Relaxed structures: P63/mmc Mg(0001) on Pnma PtGe(011)

15 cells of Mg(0001) on 3 of PtGe(011), with [1-210] along [11-1]; the film is strained by −1.0% and −2.9% in the plane and +1.0% along its normal. The learned potential PET-MAD placed the film on the substrate, for up to three pairs of terminations. DFT then relaxed up to 6 Å on each side of the interface, with the rest of the substrate held and the rest of the film rigid, and the same atoms of each slab alone.

The interface (Ge48Mg75Pt48), relaxed in r2SCAN+rVV10:
171
Lattice="5.7568 7.1339 0 -11.5136 7.1339 0 0 0 38.4" pbc="T T F"
Ge -0.994 3.074 7.246
Ge -7.636 6.644 7.245
Ge -1.879 6.644 7.245
Ge 3.878 6.644 7.245
Ge -6.751 10.208 7.246
Ge -0.994 10.208 7.246
Pt -5.758 5.206 8.181
Pt -0.001 5.206 8.181
Pt -8.637 8.772 8.176
Pt -2.88 8.772 8.176
Pt 2.877 8.772 8.176
Pt -5.758 12.34 8.181
Pt -0.058 0.985 8.396
Pt -2.819 4.552 8.395
Pt 2.938 4.552 8.395
Pt -5.815 8.119 8.396
Pt -0.058 8.119 8.396
Pt -2.819 11.686 8.395
Ge -4.688 3.094 9.189
Ge 1.068 3.094 9.189
Ge -9.701 6.663 9.191
Ge -3.944 6.663 9.191
Ge 1.812 6.663 9.191
Ge -4.688 10.228 9.189
Ge -1.755 1.337 10.342
Ge -6.88 4.902 10.345
Ge -1.123 4.902 10.345
Ge -7.512 8.47 10.342
Ge -1.755 8.47 10.342
Ge -6.88 12.036 10.345
Pt -2.917 3.409 11.242
Pt -5.72 6.978 11.244
Pt 0.037 6.978 11.244
Pt -8.674 10.543 11.242
Pt -2.917 10.543 11.242
Pt -5.72 14.112 11.244
Pt -0.005 2.833 11.532
Pt -8.63 6.4 11.531
Pt -2.874 6.4 11.531
Pt 2.883 6.4 11.531
Pt -5.762 9.967 11.532
Pt -0.005 9.967 11.532
Ge -4.687 4.93 12.449
Ge 1.07 4.93 12.449
Ge -9.705 8.497 12.449
Ge -3.948 8.497 12.449
Ge 1.809 8.497 12.449
Ge -4.687 12.064 12.449
Ge -1.809 3.243 13.477
Ge -6.827 6.81 13.477
Ge -1.07 6.81 13.477
Ge 4.687 6.81 13.477
Ge -7.566 10.377 13.477
Ge -1.809 10.377 13.477
Pt -0.008 1.777 14.374
Pt 2.877 5.353 14.355
Pt -5.749 8.917 14.365
Pt -0.015 8.902 14.372
Pt -2.877 12.464 14.398
Pt -2.824 5.335 14.523
Pt -5.78 4.723 14.625
Pt 0.015 4.722 14.678
Pt -8.628 8.3 14.704
Pt -2.861 8.315 14.715
Pt 2.885 8.337 14.712
Pt -5.754 11.863 14.695
Ge -3.969 3.263 15.632
Ge 1.807 3.264 15.587
Ge -10.463 6.846 15.612
Ge -4.647 6.816 15.565
Ge 1.036 6.854 15.55
Ge -3.945 10.395 15.675
Ge 3.971 5.099 16.626
Ge -1.095 1.55 16.68
Ge -7.62 5.098 16.703
Ge -6.768 8.657 16.666
Ge -1.361 8.584 16.756
Ge -1.832 5.092 16.864
Pt -0.07 10.659 17.284
Pt 2.802 7.185 17.418
Pt 0.108 3.635 17.524
Pt -8.626 7.244 17.465
Pt -5.718 10.77 17.523
Pt -5.736 6.525 17.791
Pt -0.076 6.629 17.799
Pt -8.522 10.187 17.851
Pt -5.913 13.743 17.925
Pt -2.856 10.217 18.149
Pt -2.856 7.205 18.32
Pt -2.484 2.88 18.366
Ge 1.125 1.575 18.644
Ge -3.987 4.892 18.598
Ge 1.055 8.839 18.585
Ge 1.811 5.188 18.661
Ge -3.963 12.436 18.698
Ge -4.829 8.712 18.788
Mg -6.981 11.888 19.725
Mg -0.783 11.112 19.849
Mg -7.679 6.961 19.994
Mg 3.466 7.688 19.967
Mg -1.548 5.856 20.201
Mg -0.517 3.04 20.318
Mg -4.707 6.483 20.619
Mg -2.633 8.722 20.586
Mg -10.871 7.045 20.718
Mg -8.935 9.712 20.735
Mg -3.556 3.373 20.818
Mg 0.296 8.112 20.991
Mg -5.972 9.314 21.033
Mg -3.656 11.477 21.054
Mg 1.618 5.442 21.205
Mg -6.622 5.609 22.858
Mg 4.477 6.544 22.956
Mg -0.445 4.663 23.15
Mg 0.73 1.839 23.217
Mg -2.277 2.262 23.25
Mg -1.532 7.507 23.244
Mg -3.459 5.18 23.262
Mg -4.585 8.021 23.334
Mg -7.671 8.44 23.267
Mg 0.391 9.982 23.309
Mg -5.722 10.96 23.348
Mg -9.598 6.16 23.393
Mg -2.625 10.337 23.423
Mg 2.734 4.126 23.462
Mg 1.544 7.112 23.495
Mg -0.611 2.918 25.896
Mg -3.681 3.394 25.896
Mg 1.308 5.296 25.896
Mg -1.762 5.772 25.896
Mg -4.832 6.248 25.896
Mg -7.903 6.723 25.896
Mg -10.973 7.199 25.896
Mg 3.227 7.674 25.896
Mg 0.157 8.15 25.896
Mg -2.913 8.626 25.896
Mg -5.984 9.101 25.896
Mg -9.054 9.577 25.896
Mg -0.994 11.004 25.896
Mg -4.065 11.479 25.896
Mg -7.135 11.955 25.896
Mg 0.789 1.836 28.514
Mg -2.282 2.312 28.514
Mg 2.708 4.214 28.514
Mg -0.363 4.69 28.514
Mg -3.433 5.165 28.514
Mg -6.503 5.641 28.514
Mg -9.574 6.116 28.514
Mg 4.627 6.592 28.514
Mg 1.556 7.068 28.514
Mg -1.514 7.543 28.514
Mg -4.584 8.019 28.514
Mg -7.655 8.495 28.514
Mg 0.405 9.921 28.514
Mg -2.665 10.397 28.514
Mg -5.736 10.872 28.514
Mg -0.612 2.917 31.154
Mg -3.682 3.392 31.154
Mg 1.307 5.295 31.154
Mg -1.763 5.77 31.154
Mg -4.834 6.246 31.154
Mg -7.904 6.721 31.154
Mg -10.974 7.197 31.154
Mg 3.226 7.673 31.154
Mg 0.156 8.148 31.154
Mg -2.914 8.624 31.154
Mg -5.985 9.1 31.154
Mg -9.055 9.575 31.154
Mg -0.996 11.002 31.154
Mg -4.066 11.477 31.154
Mg -7.136 11.953 31.154

The strained slab of P63/mmc Mg(0001) alone (Mg75), relaxed in r2SCAN+rVV10:
75
Lattice="5.7568 7.1339 0 -11.5136 7.1339 0 0 0 24" pbc="T T F"
Mg -0.694 2.899 6.747
Mg -3.764 3.378 6.745
Mg -1.846 5.753 6.744
Mg -4.915 6.232 6.744
Mg -7.986 6.706 6.747
Mg -11.057 7.178 6.746
Mg 3.143 7.657 6.746
Mg 0.075 8.136 6.746
Mg -2.994 8.608 6.75
Mg -6.066 9.081 6.748
Mg -9.136 9.558 6.748
Mg -1.077 10.987 6.746
Mg -4.147 11.461 6.747
Mg -7.219 11.935 6.749
Mg 1.225 5.277 6.754
Mg 0.709 1.823 9.386
Mg -2.361 2.303 9.386
Mg 2.625 4.205 9.389
Mg -0.437 4.676 9.386
Mg -3.51 5.156 9.385
Mg -6.582 5.632 9.385
Mg -9.653 6.106 9.387
Mg 4.544 6.583 9.385
Mg 1.474 7.06 9.388
Mg -1.592 7.532 9.386
Mg -4.663 8.008 9.386
Mg -7.735 8.485 9.388
Mg 0.325 9.912 9.386
Mg -2.742 10.387 9.387
Mg -5.816 10.862 9.386
Mg -0.689 2.899 11.997
Mg -3.76 3.375 11.997
Mg 1.23 5.277 11.997
Mg -1.841 5.753 11.997
Mg -4.911 6.228 11.997
Mg -7.981 6.704 11.997
Mg -11.052 7.179 11.997
Mg 3.149 7.655 11.997
Mg 0.078 8.131 11.997
Mg -2.992 8.606 11.997
Mg -6.062 9.082 11.997
Mg -9.133 9.557 11.997
Mg -1.073 10.984 11.997
Mg -4.143 11.46 11.997
Mg -7.214 11.935 11.997
Mg 0.71 1.817 14.615
Mg -2.36 2.292 14.615
Mg 2.629 4.195 14.615
Mg -0.441 4.67 14.615
Mg -3.512 5.146 14.615
Mg -6.582 5.622 14.615
Mg -9.652 6.097 14.615
Mg 4.548 6.573 14.615
Mg 1.478 7.048 14.615
Mg -1.593 7.524 14.615
Mg -4.663 8 14.615
Mg -7.733 8.475 14.615
Mg 0.326 9.902 14.615
Mg -2.744 10.377 14.615
Mg -5.814 10.853 14.615
Mg -0.691 2.897 17.256
Mg -3.761 3.373 17.256
Mg 1.228 5.275 17.256
Mg -1.842 5.751 17.256
Mg -4.912 6.226 17.256
Mg -7.983 6.702 17.256
Mg -11.053 7.178 17.256
Mg 3.147 7.653 17.256
Mg 0.077 8.129 17.256
Mg -2.993 8.604 17.256
Mg -6.064 9.08 17.256
Mg -9.134 9.556 17.256
Mg -1.074 10.982 17.256
Mg -4.145 11.458 17.256
Mg -7.215 11.934 17.256
